Relaxed point defects in MgZn7O8 (P3m1)

Each is one defect in a periodic cell, named by the atoms that it adds and removes. Nearby atoms may have rearranged, and its site needn't be the most stable one. Unless it was free, the lattice is the bulk crystal's, which may come from another functional.

Cu in place of one Mg atom (CuMg5O48Zn42, charge +2, atomic moments summing to 2.9 μB), relaxed in r2SCAN:
96
Lattice="0 0 10.3986 9.7165 5.6098 0 0 11.2197 0" pbc="T T T"
O 0.009 0.008 1.912
O 1.617 2.802 1.967
O 4.86 2.806 1.972
O 0.003 5.615 1.972
O 3.243 5.609 1.959
O 6.491 5.612 1.968
O 1.624 8.421 1.97
O 4.865 8.414 1.972
O 8.103 8.418 1.969
O 3.237 11.218 1.968
O 6.481 11.226 1.959
O 8.106 14.037 1.968
Zn 1.646 0.95 2.601
Zn 3.243 3.744 2.603
Zn 6.474 3.738 2.603
Zn 0.004 3.751 2.604
Zn 1.626 6.541 2.604
Zn 4.857 6.544 2.603
Zn 8.083 6.564 2.604
Zn 0.01 9.332 2.606
Zn 3.25 9.347 2.605
Zn 6.477 9.36 2.604
Zn 4.865 12.157 2.604
Zn 8.098 12.156 2.603
O 1.604 0.926 4.562
O 0.002 3.742 4.58
O 3.23 3.748 4.579
O 6.475 3.739 4.58
O 1.632 6.547 4.58
O 4.855 6.535 4.579
O 8.113 6.535 4.565
O 3.242 9.35 4.58
O -0.001 9.37 4.567
O 6.485 9.36 4.579
O 4.862 12.143 4.579
O 8.087 12.157 4.579
Mg 0.001 0.002 5.198
Zn 1.624 2.8 5.192
Zn 4.84 2.794 5.183
Zn 0.001 5.629 5.184
Mg 3.239 5.609 5.197
Zn 6.478 5.614 5.191
Zn 1.615 8.412 5.19
Zn 4.875 8.406 5.185
Zn 8.092 8.412 5.19
Zn 3.237 11.226 5.191
Mg 6.478 11.221 5.197
Zn 8.101 14.023 5.192
O 1.616 2.787 7.188
O 4.857 2.803 7.172
O 0.001 5.613 7.172
O 3.24 5.607 7.17
O 6.49 5.614 7.183
O 9.711 5.608 7.166
O 1.614 8.419 7.18
O 4.862 8.413 7.172
O 8.098 8.407 7.18
O 3.224 11.223 7.186
O 6.477 11.222 7.17
O 8.108 14.033 7.184
Zn 0 3.749 7.787
Zn 3.239 3.737 7.796
Zn 6.471 3.736 7.787
Zn 1.621 6.543 7.798
Zn 4.858 6.544 7.797
Zn 8.102 6.547 7.791
Zn 3.248 9.344 7.786
Zn 0.006 9.354 7.79
Zn 6.477 9.352 7.798
Zn 1.607 12.145 7.792
Zn 4.858 12.155 7.796
Zn 8.098 12.154 7.797
O 0 3.743 9.77
O 3.222 3.73 9.777
O 6.482 3.741 9.772
O 1.63 6.544 9.777
O 4.863 6.534 9.776
O 8.124 6.551 9.792
O 3.244 9.346 9.769
O 0.023 9.377 9.79
O 6.481 9.361 9.777
O 1.546 12.105 9.809
O 4.844 12.144 9.777
O 8.093 12.166 9.776
Zn 1.611 2.81 10.395
Zn 4.843 2.795 10.39
Zn 0.001 5.628 10.39
Mg 3.241 5.601 10.389
Zn 6.469 5.606 10.396
Cu 9.686 5.596 10.396
Zn 1.641 8.398 10.397
Zn 4.875 8.405 10.39
Zn 8.092 8.442 10.397
Zn 3.244 11.206 10.396
Mg 6.474 11.227 10.389
Zn 8.093 14.021 10.396
